Relaxed structures: Fm-3m Au(110) on Pmn21 Cu2MgSiSe4(110)

11 cells of Au(110) on 2 of Cu2MgSiSe4(110), with [3-3-4] along [1-11]; the film is strained by +3.4% and −0.5% in the plane and −1.8% along its normal. The learned potential PET-MAD placed the film on the substrate, for up to three pairs of terminations. DFT then relaxed up to 6 Å on each side of the interface, with the rest of the substrate held and the rest of the film rigid, and the same atoms of each slab alone.

The interface (Au88Cu40Mg20Se80Si20), relaxed in r2SCAN+rVV10:
248
Lattice="6.4949 10.4114 0 -6.4949 10.4114 0 0 0 50.4" pbc="T T F"
Se -2.625 6.82 7.143
Se 3.87 6.82 7.143
Se -5.596 9.459 7.715
Se 0.899 9.459 7.715
Mg -0.375 7.321 8.168
Cu -3.374 8.767 8.199
Cu 3.121 8.767 8.199
Mg -0.375 17.733 8.168
Se -2.544 13.762 8.295
Se 3.951 13.762 8.295
Si -3.238 5.425 8.841
Si 3.256 5.425 8.841
Se 0.945 5.288 8.895
Se 0.945 15.699 8.895
Cu -0.397 3.316 9.101
Cu -0.397 13.727 9.101
Se -2.199 10.219 9.624
Se 4.296 10.219 9.624
Si 0.104 10.106 9.734
Si 0.104 20.517 9.734
Se 0.978 1.758 10.143
Se 0.978 12.169 10.143
Cu -3.067 12.434 10.172
Cu 3.428 12.434 10.172
Cu -0.006 6.362 10.838
Cu -0.006 16.774 10.838
Se -2.422 6.179 10.895
Se -2.422 16.59 10.895
Mg -3.174 8.623 11.392
Se 0.73 8.609 11.377
Mg 3.321 8.623 11.392
Se 0.73 19.02 11.377
Mg 0.078 2.631 12.368
Se -2.503 13.007 12.409
Mg 0.078 13.043 12.368
Se 3.992 13.007 12.409
Se 0.858 5.069 12.779
Cu -3.251 15.265 12.775
Cu 3.244 15.265 12.775
Se 0.857 15.48 12.779
Cu -0.004 9.427 13.515
Cu -0.004 19.838 13.515
Se -2.39 9.465 13.727
Se 4.105 9.465 13.727
Si -3.191 11.588 14.071
Si 3.304 11.588 14.071
Se -5.485 11.503 14.17
Se 1.01 11.503 14.17
Se -2.237 5.825 14.724
Se -2.237 16.236 14.724
Si 0.057 5.74 14.823
Si 0.057 16.151 14.823
Se 0.857 7.864 15.166
Se 0.858 18.275 15.166
Cu -3.251 7.901 15.379
Cu 3.244 7.901 15.379
Cu -0.004 2.063 16.119
Se -2.39 12.259 16.114
Se 4.105 12.259 16.114
Cu -0.004 12.475 16.119
Se 0.745 4.321 16.484
Mg -3.17 14.697 16.526
Se 0.745 14.732 16.484
Mg 3.325 14.697 16.526
Mg 0.078 8.65 17.51
Mg 0.078 19.062 17.51
Se -2.503 8.615 17.551
Se 3.992 8.615 17.551
Cu -3.251 10.872 17.917
Cu 3.244 10.872 17.917
Se -5.637 11.088 17.921
Se 0.857 11.088 17.921
Cu -0.004 5.034 18.657
Cu -0.004 15.446 18.657
Se -2.39 5.072 18.869
Se -2.39 15.483 18.869
Si -3.191 7.195 19.213
Si 3.304 7.195 19.213
Se 1.01 7.111 19.312
Se 1.01 17.522 19.312
Se -2.237 11.843 19.865
Se 4.258 11.843 19.865
Si 0.057 1.347 19.964
Si 0.057 11.759 19.964
Se 0.858 3.471 20.308
Se 0.857 13.882 20.308
Cu -3.251 13.92 20.52
Cu 3.244 13.92 20.52
Se -2.39 7.866 21.256
Se 4.105 7.866 21.256
Cu -0.004 8.082 21.26
Cu -0.004 18.493 21.26
Se -5.75 10.339 21.626
Se 0.745 10.339 21.626
Mg -3.17 10.304 21.667
Mg 3.325 10.304 21.667
Se -2.503 4.222 22.693
Mg 0.078 4.258 22.651
Se -2.503 14.633 22.693
Mg 0.078 14.669 22.651
Cu -3.251 6.479 23.058
Cu 3.244 6.479 23.058
Se 0.857 6.695 23.063
Se 0.857 17.106 23.063
Cu -0.004 0.641 23.798
Cu -0.004 11.053 23.798
Se -2.39 11.091 24.011
Se 4.105 11.091 24.011
Si -3.191 13.214 24.355
Si 3.304 13.214 24.355
Se 1.01 2.718 24.453
Se 1.01 13.129 24.453
Se -2.237 7.451 25.007
Se 4.258 7.451 25.007
Si 0.057 7.366 25.106
Si 0.057 17.777 25.106
Se -5.637 9.489 25.45
Se 0.858 9.489 25.45
Cu -3.251 9.527 25.662
Cu 3.244 9.527 25.662
Cu -0.004 3.689 26.402
Se -2.39 13.885 26.398
Se 4.105 13.885 26.398
Cu -0.004 14.101 26.402
Mg -3.187 5.894 26.8
Se 0.745 5.95 26.785
Mg 3.335 5.905 26.837
Se 0.723 16.362 26.797
Se -2.498 10.175 27.834
Mg 0.113 10.243 27.835
Se 4.001 10.2 27.826
Mg -6.382 10.237 27.866
Se 0.926 2.338 28.068
Se 0.874 12.721 28.134
Cu -3.19 12.457 28.18
Cu 3.267 12.483 28.214
Cu 0.093 6.558 29.048
Cu -0.024 17.005 29.028
Se 4.074 6.546 29.249
Se -2.33 6.564 29.156
Si -3.165 8.672 29.447
Si 3.315 8.705 29.439
Se 1.022 8.678 29.673
Se 1.035 19.048 29.692
Si 0.138 3.177 30.047
Se -2.154 13.38 30.148
Se 4.333 13.497 30.139
Si 0.173 13.368 30.236
Cu 3.076 15.44 30.691
Se 0.941 5.151 30.83
Se 0.748 15.487 30.829
Cu -3.118 15.326 31.221
Se 0.814 1.372 31.286
Se 4.388 9.456 31.32
Se 1.313 11.76 31.413
Se -2.427 9.323 31.506
Cu -0.121 9.904 31.524
Mg -3.178 11.835 31.992
Cu -0.082 18.795 31.992
Mg 4.712 11.955 32.161
Au -0.185 5.351 33.253
Au 3.935 6.354 33.321
Au -1.981 14.068 33.328
Au 2.229 15.063 33.258
Au -0.679 8.178 33.447
Au 1.747 17.806 33.436
Au 3.137 9.092 33.459
Au 0.445 2.509 33.605
Au -5.405 10.098 33.625
Au -1.038 11.374 33.551
Au 2.497 12.167 33.626
Au -1.992 3.526 34.568
Au -0.808 18.713 34.626
Au 2.182 4.455 34.698
Au -2.464 6.354 34.675
Au 1.57 7.198 34.735
Au -3.587 12.034 34.744
Au -0.159 16.018 34.659
Au -3.001 9.235 34.842
Au 4.998 11.091 34.765
Au 0.989 10.046 34.863
Au 0.35 13.329 34.894
Au -0.182 5.376 36.132
Au 3.966 6.424 36.203
Au 3.378 9.207 36.25
Au 2.239 14.978 36.168
Au 0.437 2.6 36.299
Au -0.768 8.22 36.276
Au -5.491 10.213 36.333
Au -1.291 11.138 36.301
Au 2.748 12.108 36.313
Au -1.99 14.021 36.255
Au 1.635 17.776 36.26
Au -1.932 3.572 37.592
Au 2.186 4.53 37.612
Au -2.512 6.363 37.619
Au 1.594 7.314 37.628
Au 5.128 11.131 37.638
Au -3.681 12.09 37.635
Au -0.159 15.881 37.586
Au -0.755 18.694 37.586
Au -3.114 9.23 37.662
Au 1.029 10.166 37.663
Au 0.422 13.063 37.67
Au 0.426 2.609 39.084
Au -0.165 5.448 39.084
Au 3.968 6.395 39.084
Au -0.755 8.288 39.084
Au 3.378 9.234 39.084
Au -5.479 10.181 39.084
Au -1.346 11.127 39.084
Au 2.788 12.074 39.084
Au -1.936 13.967 39.084
Au 2.197 14.913 39.084
Au 1.607 17.753 39.084
Au -1.936 3.554 40.449
Au 2.197 4.501 40.449
Au -2.526 6.394 40.449
Au 1.607 7.34 40.449
Au -3.117 9.233 40.449
Au 1.016 10.18 40.449
Au 5.149 11.126 40.449
Au -3.707 12.072 40.449
Au 0.426 13.019 40.449
Au -0.165 15.858 40.449
Au -0.755 18.698 40.449
Au 0.423 2.603 42.049
Au -0.168 5.443 42.049
Au 3.966 6.389 42.049
Au -0.758 8.282 42.049
Au 3.375 9.229 42.049
Au -5.481 10.175 42.049
Au -1.348 11.122 42.049
Au 2.785 12.068 42.049
Au -1.939 13.961 42.049
Au 2.194 14.908 42.049
Au 1.604 17.747 42.049
Au -1.94 3.548 43.233
Au 2.193 4.495 43.233
Au -2.531 6.388 43.233
Au 1.602 7.334 43.233
Au -3.121 9.227 43.233
Au 1.012 10.173 43.233
Au 5.145 11.12 43.233
Au -3.712 12.066 43.233
Au 0.421 13.013 43.233
Au -0.169 15.852 43.233
Au -0.759 18.692 43.233

The strained slab of Fm-3m Au(110) alone (Au88), relaxed in r2SCAN+rVV10:
88
Lattice="6.4949 10.4114 0 -6.4949 10.4114 0 0 0 23.04" pbc="T T F"
Au 0.424 2.616 6.633
Au -0.166 5.456 6.633
Au 3.967 6.402 6.633
Au -0.757 8.295 6.633
Au 3.376 9.242 6.633
Au -5.481 10.188 6.633
Au -1.347 11.135 6.633
Au 2.786 12.081 6.633
Au -1.938 13.974 6.633
Au 2.195 14.921 6.633
Au 1.605 17.76 6.633
Au -1.939 3.561 7.82
Au 2.194 4.507 7.82
Au -2.53 6.4 7.82
Au 1.603 7.347 7.82
Au -3.12 9.24 7.82
Au 1.013 10.186 7.82
Au 5.146 11.133 7.82
Au -3.711 12.079 7.82
Au 0.423 13.026 7.82
Au -0.168 15.865 7.82
Au -0.758 18.705 7.82
Au 0.42 2.612 9.42
Au -0.171 5.451 9.42
Au 3.963 6.398 9.42
Au -0.761 8.291 9.42
Au 3.372 9.237 9.42
Au -5.484 10.184 9.42
Au -1.351 11.13 9.42
Au 2.782 12.077 9.42
Au -1.942 13.97 9.42
Au 2.191 14.916 9.42
Au 1.601 17.756 9.42
Au -1.942 3.558 10.776
Au 2.192 4.504 10.776
Au -2.532 6.397 10.776
Au 1.601 7.344 10.776
Au -3.123 9.237 10.776
Au 1.011 10.183 10.776
Au 5.144 11.13 10.776
Au -3.713 12.076 10.776
Au 0.42 13.023 10.776
Au -0.17 15.862 10.776
Au -0.761 18.702 10.776
Au 0.421 2.61 12.259
Au -0.17 5.449 12.259
Au 3.963 6.396 12.259
Au -0.76 8.289 12.259
Au 3.373 9.235 12.259
Au -5.484 10.182 12.259
Au -1.351 11.128 12.259
Au 2.783 12.075 12.259
Au -1.941 13.967 12.259
Au 2.192 14.914 12.259
Au 1.602 17.753 12.259
Au -1.941 3.555 13.624
Au 2.192 4.502 13.624
Au -2.531 6.394 13.624
Au 1.602 7.341 13.624
Au -3.122 9.234 13.624
Au 1.011 10.18 13.624
Au 5.144 11.127 13.624
Au -3.712 12.073 13.624
Au 0.421 13.02 13.624
Au -0.17 15.859 13.624
Au -0.76 18.699 13.624
Au 0.418 2.604 15.223
Au -0.172 5.444 15.223
Au 3.961 6.39 15.223
Au -0.763 8.283 15.223
Au 3.37 9.229 15.223
Au -5.487 10.176 15.223
Au -1.353 11.123 15.223
Au 2.78 12.069 15.223
Au -1.944 13.962 15.223
Au 2.189 14.909 15.223
Au 1.599 17.748 15.223
Au -1.945 3.549 16.407
Au 2.188 4.495 16.407
Au -2.536 6.388 16.407
Au 1.597 7.335 16.407
Au -3.126 9.228 16.407
Au 1.007 10.174 16.407
Au 5.14 11.121 16.407
Au -3.717 12.067 16.407
Au 0.417 13.014 16.407
Au -0.174 15.853 16.407
Au -0.764 18.693 16.407
